Relaxed structures: Fm-3m Al(111) on Pm-3m Ni3Ge(111)

3 cells of Al(111) on 1 of Ni3Ge(111), with [11-2] along [10-1]; the film is strained by +2.3% and +2.3% in the plane and −1.6% along its normal. The learned potential PET-MAD placed the film on the substrate, for up to three pairs of terminations. DFT then relaxed up to 6 Å on each side of the interface, with the rest of the substrate held and the rest of the film rigid, and the same atoms of each slab alone.

The strained slab of Fm-3m Al(111) alone (Al18), relaxed in r2SCAN+rVV10:
18
Lattice="4.9824 0 0 -2.4912 4.3149 0 0 0 25.6" pbc="T T F"
Al 2.494 0.882 7.095
Al 0.003 2.321 7.095
Al 2.494 3.759 7.095
Al 4.142 0.864 9.394
Al 1.651 2.302 9.394
Al -0.84 3.741 9.394
Al 0.818 0.857 11.671
Al 3.309 2.295 11.671
Al 0.818 3.734 11.671
Al 2.478 0.857 13.93
Al -0.013 2.295 13.93
Al 2.478 3.734 13.93
Al 4.144 0.854 16.185
Al 1.652 2.292 16.185
Al -0.839 3.73 16.185
Al 0.823 0.848 18.472
Al 3.314 2.286 18.472
Al 0.823 3.724 18.472
